Relaxed surfaces of NaTa3N4 (P-3m1)

Miller indices refer to the conventional cell with roughly a = 3.0 Å, c = 11.1 Å. A slab's termination, or an adsorbate's site, needn't be the most stable one. Unless it was free, the lattice is the bulk crystal's, which may come from another functional.

A (0001) slab (8 N, 2 Na and 6 Ta atoms), relaxed in r2SCAN with the first 6 atoms held:
16
Lattice="3.0635 0 0 0 5.3061 0 0 0 25.9051" pbc="T T F"
N 0 1.769 11.724
N 1.532 4.422 11.724
Ta 0 0 12.953
Ta 1.532 2.653 12.953
N 1.532 0.884 14.181
N 0 3.537 14.181
Na 0 0.013 7.625
N 0 1.752 9.192
N 1.532 4.433 9.157
Ta 1.532 0.896 10.31
Ta 0 3.519 10.256
Ta 0 1.757 15.595
Ta 1.532 4.44 15.649
N 1.532 0.901 16.714
N 0 3.526 16.748
Na 1.532 2.641 18.28

A (0001) slab (4 N, 1 Na and 3 Ta atoms), relaxed in r2SCAN with the first 3 atoms held:
8
Lattice="3.0635 0 0 -1.5317 2.653 0 0 0 24.1875" pbc="T T F"
Ta 0 0 11.235
N 1.532 0.884 12.464
Ta 0 1.769 13.886
N 0 1.769 7.515
Ta 1.532 0.884 8.495
N 0 1.769 10.043
N 1.532 0.884 15.066
Na 0 0 16.616

A (01-12) slab (20 N, 5 Na and 15 Ta atoms), relaxed in r2SCAN with the first 12 atoms held:
40
Lattice="3.0635 0 0 0 12.2175 0 0 0 27.1197" pbc="T T F"
Ta 1.532 4.489 11.525
N 0 9.136 12.23
N 1.532 6.538 12.5
Ta 0 11.185 13.205
N 1.532 0.373 13.509
Na 0 2.304 13.56
N 1.532 4.236 13.61
Ta 1.532 8.413 13.56
Ta 0 5.641 13.915
N 1.532 10.288 14.619
N 0 7.69 14.89
Ta 1.532 0.12 15.595
N 0 7.015 7.618
Na 0 0.036 8.548
Ta 1.532 6.149 8.516
Ta 0 8.92 8.608
N 1.532 10.235 8.567
N 1.532 2.183 8.752
Ta 0 3.333 9.152
N 1.532 7.908 9.834
N 0 5.369 10.048
Ta 1.532 10.054 10.856
Ta 0 7.122 11.112
N 0 11.462 11.093
Na 1.532 1.146 11.159
N 0 3.075 11.206
N 0 1.534 15.914
Na 1.532 3.463 15.961
N 0 5.364 16.027
Ta 0 9.705 16.007
Ta 1.532 6.773 16.264
N 0 11.457 17.072
N 1.532 8.918 17.286
Ta 0 1.276 17.968
N 1.532 2.426 18.368
Ta 0 7.907 18.511
Na 0 4.573 18.571
N 1.532 6.592 18.553
Ta 1.532 10.677 18.604
N 0 9.812 19.502

A (01-13) slab (40 N, 10 Na and 30 Ta atoms), relaxed in r2SCAN with the first 30 atoms held:
80
Lattice="6.1269 0 0 -1.5317 13.5816 0 0 0 25.6487" pbc="T T F"
Ta 1.532 10.235 10.912
Ta 4.595 10.235 10.912
N 0 5.536 11.036
N 3.063 5.536 11.036
N 0 11.672 10.965
N 3.063 11.672 10.965
Ta 0 7.568 11.749
Ta 3.063 7.568 11.749
N 0 3.465 12.534
N 3.063 3.465 12.534
N 0 9.6 12.462
N 3.063 9.6 12.462
Ta 1.532 4.902 12.586
Ta 4.595 4.902 12.586
Na 1.532 1.555 12.824
Na 4.595 1.555 12.824
Ta 0 11.789 13.062
Ta 3.063 11.789 13.062
N 1.532 13.226 13.114
N 4.595 13.226 13.114
N 1.532 7.091 13.186
N 4.595 7.091 13.186
Ta 1.532 9.123 13.899
Ta 4.595 9.123 13.899
N 1.532 11.155 14.612
N 4.595 11.155 14.612
N 1.532 5.019 14.684
N 4.595 5.019 14.684
Ta 0 6.456 14.736
Ta 3.063 6.456 14.736
Ta 0.003 4.349 7.818
N 3.066 0.766 7.93
N 0 6.537 8.2
N -0.001 0.462 8.292
Na -0.031 11.926 8.294
Na 3.082 12.015 8.294
Ta 1.461 1.743 8.42
Ta 4.667 1.749 8.418
N 3.065 6.713 8.355
N 1.503 10.019 8.669
N 4.62 10.01 8.662
N 1.662 3.93 8.845
N 4.467 3.929 8.842
Ta 3.063 8.804 8.882
Ta 0 8.565 8.995
Ta 1.58 5.97 9.408
Ta 4.55 5.964 9.409
N 1.582 8.023 10.333
N 4.544 8.019 10.33
N 1.549 1.891 10.4
N 4.577 1.893 10.399
Ta 0 3.409 10.486
Ta 3.063 3.411 10.454
Na 1.53 13.561 10.706
Na 4.596 13.551 10.716
Na 0.001 3.13 14.943
Na 3.063 3.14 14.933
N 1.514 1.218 15.249
N 4.614 1.217 15.25
Ta 1.531 13.282 15.162
Ta 4.596 13.28 15.195
N -0.051 8.668 15.316
N 3.114 8.672 15.319
Ta -0.048 10.721 16.241
Ta 3.108 10.727 16.24
Ta 1.532 8.126 16.654
Ta 4.596 7.887 16.767
N -0.13 12.761 16.804
N 3.192 12.762 16.807
N 0.029 6.672 16.98
N 3.038 6.681 16.987
Ta 1.602 1.367 17.229
Ta 4.523 1.36 17.23
N 4.594 9.978 17.294
N 3.064 2.648 17.357
Na 4.576 4.676 17.355
Na 1.563 4.765 17.354
N 1.532 10.154 17.449
N -0.003 2.344 17.718
Ta 1.529 12.342 17.83

A (01-11) slab (40 N, 10 Na and 30 Ta atoms), relaxed in r2SCAN with the first 26 atoms held:
80
Lattice="6.1269 0 0 -1.5317 11.3204 0 0 0 27.7957" pbc="T T F"
N 0 10.687 12.151
N 3.063 10.687 12.151
N 1.532 5.605 12.466
N 4.595 5.605 12.466
Na 0 1.244 12.608
Na 3.063 1.244 12.608
N 0 8.202 12.75
N 3.063 8.202 12.75
N 1.532 3.121 13.065
N 4.595 3.121 13.065
Ta 0 4.43 13.659
Ta 3.063 4.43 13.659
Ta 1.532 7.215 13.898
Ta 4.595 7.215 13.898
Ta 0 9.999 14.136
Ta 3.063 9.999 14.136
N 1.532 11.309 14.73
N 4.595 11.309 14.73
N 0 6.227 15.046
N 3.063 6.227 15.046
Na 1.532 1.865 15.187
Na 4.595 1.865 15.187
N 1.532 8.824 15.329
N 4.595 8.824 15.329
N 0 3.742 15.645
N 3.063 3.742 15.645
Na 0.003 0.708 6.892
N 1.514 2.442 7.815
N 4.618 2.417 7.827
N 0.016 7.247 7.823
N 3.045 7.246 7.819
N 4.595 10.052 8.298
Ta -0.002 3.398 8.532
Ta 3.07 3.362 8.506
Ta 1.531 6.227 8.538
Ta 4.593 6.167 8.529
Ta -0.074 8.964 9.033
Ta 3.136 8.965 9.03
N 1.531 10.119 9.368
Na 1.577 0.768 9.811
Na 4.552 0.769 9.813
N 0 5.095 9.888
N 3.064 5.083 9.869
N 4.59 7.721 10.038
N 1.533 7.539 10.195
N 3.057 2.595 10.442
N 0.01 2.593 10.452
Ta 1.534 3.886 11.145
Ta 4.595 3.898 11.131
Ta -0.128 6.625 11.213
Ta 3.187 6.613 11.21
Ta 1.533 9.401 11.564
Ta 4.595 9.39 11.654
Ta 1.532 5.039 16.142
Ta 4.594 5.028 16.232
Ta 0.128 7.804 16.583
Ta 2.94 7.817 16.586
Ta 1.532 10.531 16.665
Ta 4.593 10.543 16.651
N 1.522 0.516 17.343
N 4.602 0.514 17.354
N 4.594 6.89 17.6
N 1.537 6.709 17.757
N 0 9.334 17.908
N 3.063 9.346 17.927
Na -0.045 2.341 17.985
Na 3.106 2.34 17.983
N 4.596 4.31 18.428
Ta 0.074 5.466 18.763
Ta 2.99 5.464 18.766
Ta 4.596 8.202 19.257
Ta 1.534 8.262 19.267
Ta 0.002 11.032 19.263
Ta 3.057 11.067 19.289
N 1.532 4.377 19.497
N 0.017 0.667 19.981
N 3.041 0.692 19.968
N -0.016 7.182 19.973
N 3.082 7.183 19.977
Na 1.528 2.4 20.904
